Relaxed structures from a DFT study of gaseous B(OH)3; name: trihydroxyborane

They can include metastable forms and fragments. An ion may have rearranged or come apart. Learned potentials proposed many of the starting structures.

The neutral form of B(OH)3 (1 B, 3 H and 3 O atoms, singlet), relaxed in ωB97X-D3(BJ):
7
pbc="F F F"
B 0 0 0
O 0.03 -0.946 0.994
H -0.233 -0.587 1.845
O 0.346 -0.342 -1.283
H 0.588 -1.268 -1.36
O -0.374 1.288 0.29
H -0.356 1.855 -0.486

The cation of B(OH)3 (1 B, 3 H and 3 O atoms, charge +1, doublet), relaxed in ωB97X-D3(BJ):
7
pbc="F F F"
B -0.153 0.15 0.03
O -0.102 -0.896 0.981
H 0.572 -0.854 1.69
O 0.751 -0.369 -0.897
H 0.57 -1.215 -1.351
O -0.816 1.265 0.13
H -0.822 1.919 -0.583
